Relaxed point defects in KIn5S7 (P21/m)

Each is one defect in a periodic cell, named by the atoms that it adds and removes. Nearby atoms may have rearranged, and its site needn't be the most stable one. Unless it was free, the lattice is the bulk crystal's, which may come from another functional.

One K vacancy (In60K11S84, charge -1), relaxed in r2SCAN:
155
Lattice="9.1435 -11.7209 -0.0348 9.1435 11.7209 -0.0348 -3.7996 0 17.1979" pbc="T T T"
In 10.554 -2.94 0.547
S 15.14 -2.938 0.54
In 10.555 0.979 0.544
S 15.122 0.981 0.522
In 10.556 4.897 0.548
In 10.531 -6.872 0.567
S 5.996 -6.818 0.574
S 6.005 -2.923 0.579
S 6.014 0.982 0.567
S 6.005 4.887 0.58
In 10.529 8.833 0.571
In 1.343 0.981 0.704
S 9.083 -8.791 1.518
S 9.117 -4.895 1.489
S 9.12 -0.982 1.482
S 9.119 2.935 1.484
S 9.118 6.85 1.492
S 9.082 10.752 1.519
In 4.434 -4.886 1.713
In 13.578 -4.887 1.679
In 4.448 -0.983 1.713
In 13.584 -0.982 1.696
In 4.447 2.928 1.713
In 13.585 2.927 1.697
S 12.125 -6.845 2.525
S 12.113 -2.939 2.527
S 12.112 0.972 2.521
S 12.114 4.884 2.527
S 2.98 -2.931 2.561
S 3.014 0.972 2.571
K 8.446 -6.907 3.848
K 8.458 -2.946 3.839
K 8.464 0.97 3.837
K 8.462 4.887 3.837
K 8.445 8.871 3.848
S 5.854 -4.885 3.945
S 15.014 -0.991 3.895
S 15.017 2.94 3.895
S 5.859 6.834 3.944
S 5.862 -0.981 3.952
S 5.863 2.929 3.951
In 4.986 -6.854 5.319
In 4.989 -2.938 5.346
In 14.134 -2.921 5.284
In 4.988 0.974 5.342
In 14.227 0.974 5.279
In 4.993 4.887 5.344
S 10.165 -8.798 5.601
S 10.181 -4.898 5.623
S 1.021 -0.968 5.635
S 10.201 -0.981 5.623
S 10.199 2.927 5.622
S 10.176 6.849 5.62
In 2.435 0.978 6.448
In 2.456 -2.892 6.5
In 11.628 -2.948 6.483
In 11.68 0.974 6.457
In 2.462 4.844 6.503
In 11.622 4.898 6.478
S 7.039 -6.842 7.023
S 7.052 -2.931 7.023
S 7.053 0.974 7.021
S 7.053 4.881 7.022
S 7.039 8.793 7.023
S 7.041 -10.745 7.059
In 8.741 -8.8 7.771
In 8.733 -4.894 7.79
In -0.404 -0.97 7.806
In 8.752 -0.976 7.788
In 8.752 2.922 7.787
In 8.732 6.843 7.789
S 13.336 2.934 8.45
S 4.202 -4.884 8.485
S 4.208 -0.981 8.477
S 13.335 -0.98 8.451
S 4.208 2.935 8.479
S 4.202 6.838 8.486
S 10.295 -2.939 8.648
S 10.318 0.974 8.63
S 10.293 4.889 8.645
S 10.295 -6.84 8.652
S 1.15 -2.93 8.685
S 1.171 0.976 8.669
In 5.754 -6.838 9.338
In 5.756 -2.929 9.337
In 5.756 0.977 9.333
In 14.901 0.978 9.303
In 5.758 4.883 9.337
In 5.753 8.793 9.339
S 7.449 -8.783 10.107
S 7.445 -4.882 10.112
S 7.452 -0.974 10.107
S 7.452 2.926 10.107
S 7.444 6.836 10.112
S 7.448 10.738 10.107
In 2.861 -4.879 10.639
In 12.004 -4.884 10.606
In 2.855 -0.971 10.629
In 12 -0.977 10.605
In 2.855 2.93 10.631
In 12 2.934 10.604
S 4.297 -6.834 11.509
S 4.297 -2.924 11.505
S 13.441 -2.928 11.475
S 4.3 0.979 11.5
S 13.441 0.979 11.467
S 4.298 4.883 11.505
In 9.492 -4.883 11.797
In 0.343 -0.979 11.826
In 9.49 -0.976 11.798
In 0.343 2.934 11.827
In 9.491 2.932 11.799
In 9.493 6.838 11.797
S 8.625 -6.834 13.191
S -0.519 -2.931 13.224
S 8.627 -2.929 13.192
S -0.52 0.978 13.223
S 8.624 0.978 13.193
S 8.626 4.884 13.191
K 6.017 -8.788 13.31
K 6.021 -4.878 13.302
K 6.02 -0.975 13.302
K 6.019 2.938 13.303
K 6.02 6.841 13.303
K 6.018 10.752 13.31
S 2.341 -4.871 14.623
S 2.346 -0.968 14.62
S 11.499 -0.978 14.595
S 2.348 2.931 14.62
S 11.498 2.941 14.595
S 2.345 6.834 14.623
In 10.033 -2.932 15.441
In 10.036 0.98 15.436
In 10.03 4.893 15.441
In 0.879 -2.917 15.48
In 0.877 0.982 15.476
In 0.882 4.88 15.48
S 5.386 -10.745 15.692
S 5.35 -6.836 15.657
S 5.346 -2.936 15.658
S 5.356 0.974 15.652
S 5.347 4.886 15.66
S 5.351 8.787 15.658
In 3.923 -8.802 16.605
In 3.909 -4.895 16.6
S 8.469 -4.891 16.573
S -0.668 -0.988 16.611
In 3.911 -0.981 16.595
S 8.472 -0.989 16.581
In 13.068 -0.972 16.571
S -0.667 2.933 16.611
In 3.911 2.923 16.596
S 8.474 2.931 16.581
In 3.91 6.84 16.603
S 8.468 6.832 16.573
